Relaxed point defects in Ag2CdSnSe3S (Cm)

Each is one defect in a periodic cell, named by the atoms that it adds and removes. Nearby atoms may have rearranged, and its site needn't be the most stable one. Unless it was free, the lattice is the bulk crystal's, which may come from another functional.

Zn in place of one Ag atom (Ag11Cd6S6Se18Sn6Zn, charge +1), relaxed in r2SCAN+rVV10:
48
Lattice="4.1094 8.3996 -6.1159 4.1803 8.3996 6.1154 8.2898 -8.3996 -0.0004" pbc="T T T"
S 12.334 0.155 -4.722
S 8.177 4.196 -4.593
Sn 10.357 0.064 -3.185
Cd 10.313 4.209 -3.194
Cd 6.215 8.39 -3.236
Sn 6.225 4.207 -3.133
Se 6.214 -2.155 -1.585
Se 10.403 -1.969 -1.643
Se 10.341 2.07 -1.622
Se 6.193 2.165 -1.605
Se 14.462 6.169 -1.626
Se 6.21 6.271 -1.631
Se 10.327 6.337 -1.606
Se 10.362 10.43 -1.607
Se 6.202 10.508 -1.625
Se 1.984 2.036 -1.516
Zn 8.28 -6.363 -0.041
Ag 4.113 -2.244 -0.002
Ag 8.31 -1.963 -0.019
Ag 8.256 1.938 0.01
Ag 4.122 2.242 0.007
Ag 12.41 2.245 -0.013
Ag 12.39 6.119 0.002
Ag 4.146 6.176 0.009
Ag 8.249 6.447 0.047
Ag 8.275 10.369 0.003
Ag 12.411 10.62 0.014
Ag 8.239 14.855 0.016
Se 8.398 -4.276 1.324
Se 4.29 -0.002 1.378
Se 8.451 4.174 1.432
Se 4.236 8.421 1.413
Se 12.519 8.373 1.379
Se 8.374 12.613 1.419
S 4.11 4.21 1.525
S 8.261 -0.022 1.559
S 12.404 4.174 1.565
S 8.194 8.431 1.581
Cd 6.257 4.179 2.945
Sn 6.279 -0.017 2.988
Cd 10.39 -0.049 2.98
Sn 2.151 4.134 2.958
Sn 10.457 4.205 3.016
Cd 14.526 4.225 2.989
Sn 6.222 8.372 3.008
Cd 10.366 8.401 2.958
Se 6.215 6.334 4.524
Se 10.466 2.131 4.604

Zn in place of one Ag atom (Ag11Cd6S6Se18Sn6Zn, charge -1), loosely relaxed in r2SCAN+rVV10:
48
Lattice="4.1094 8.3996 -6.1159 4.1803 8.3996 6.1154 8.2898 -8.3996 -0.0004" pbc="T T T"
S 4.553 8.64 -4.997
S 8.161 4.182 -4.59
Sn 10.428 -0.306 -3.509
Cd 6.314 8.478 -3.236
Cd 10.291 3.996 -3.138
Sn 6.212 4.243 -3.131
Se 10.318 1.826 -1.77
Se 2.108 2.09 -1.692
Se 10.296 6.234 -1.69
Se 6.11 -2.165 -1.55
Se 6.139 2.234 -1.563
Se 6.255 6.318 -1.637
Se 10.403 10.416 -1.617
Se 6.262 10.552 -1.557
Se 14.392 6.199 -1.549
Se 10.248 -2.146 -1.447
Zn 8.515 -6.294 -0.117
Ag 8.319 1.852 -0.117
Ag 12.297 2.244 -0.149
Ag 4.145 6.204 -0.067
Ag 8.266 14.918 -0.083
Ag 4.026 -2.214 0.092
Ag 8.154 -1.971 0.076
Ag 4.062 2.315 0.074
Ag 12.271 6.133 0.076
Ag 8.303 6.339 0.093
Ag 8.36 10.423 0.073
Ag 12.477 10.566 0.065
Se 8.38 -4.287 1.37
Se 4.408 0.041 1.369
Se 12.456 0.037 1.39
Se 8.494 4.058 1.416
Se 12.149 8.374 1.381
Se 8.382 12.7 1.394
S 12.403 4.108 1.542
S 8.11 8.397 1.51
S 8.296 0.006 1.592
S 4.098 4.278 1.567
Cd 6.287 4.123 2.907
Sn 6.332 -0.058 3.018
Cd 10.398 -0.021 3.05
Sn 2.13 4.171 3
Sn 10.484 4.204 3.034
Cd 14.526 4.335 2.983
Sn 6.166 8.36 2.953
Cd 10.192 8.44 3.033
Se 6.261 6.298 4.43
Se 10.552 2.158 4.664

Zn in place of one Ag atom (Ag11Cd6S6Se18Sn6Zn, atomic moments summing to 0.7 μB), loosely relaxed in r2SCAN+rVV10:
48
Lattice="4.1094 8.3996 -6.1159 4.1803 8.3996 6.1154 8.2898 -8.3996 -0.0004" pbc="T T T"
S 12.425 0.141 -4.803
S 8.162 4.171 -4.611
Cd 6.227 8.398 -3.291
Sn 10.397 0.026 -3.176
Cd 10.309 4.172 -3.212
Sn 6.219 4.209 -3.144
Se 6.252 6.281 -1.66
Se 6.183 -2.146 -1.599
Se 10.369 -2.067 -1.584
Se 10.298 2.107 -1.588
Se 6.156 2.159 -1.633
Se 14.417 6.177 -1.608
Se 10.301 6.306 -1.631
Se 10.372 10.429 -1.612
Se 6.251 10.486 -1.636
Se 2.023 2.037 -1.537
Zn 8.327 -6.376 -0.065
Ag 12.423 2.226 -0.102
Ag 8.242 14.854 -0.077
Ag 4.115 -2.242 0.031
Ag 8.269 -1.965 -0.027
Ag 8.209 1.881 -0.018
Ag 4.13 2.298 0.036
Ag 12.333 6.097 0.025
Ag 4.175 6.211 -0.047
Ag 8.302 10.391 0.026
Ag 12.432 10.573 0.014
Ag 8.261 6.379 0.085
Se 8.376 -4.293 1.309
Se 4.334 0.018 1.356
Se 8.469 4.113 1.428
Se 12.477 8.347 1.379
Se 4.223 8.431 1.406
Se 8.374 12.641 1.406
S 12.422 4.127 1.549
S 4.115 4.264 1.531
S 8.161 8.413 1.548
S 8.269 -0.04 1.569
Cd 6.267 4.16 2.919
Cd 10.339 8.393 2.917
Cd 10.399 -0.054 2.992
Sn 6.291 -0.03 3
Sn 2.137 4.138 2.956
Sn 10.479 4.191 3.016
Cd 14.525 4.216 2.986
Sn 6.21 8.359 3.004
Se 6.255 6.305 4.5
Se 10.487 2.113 4.613
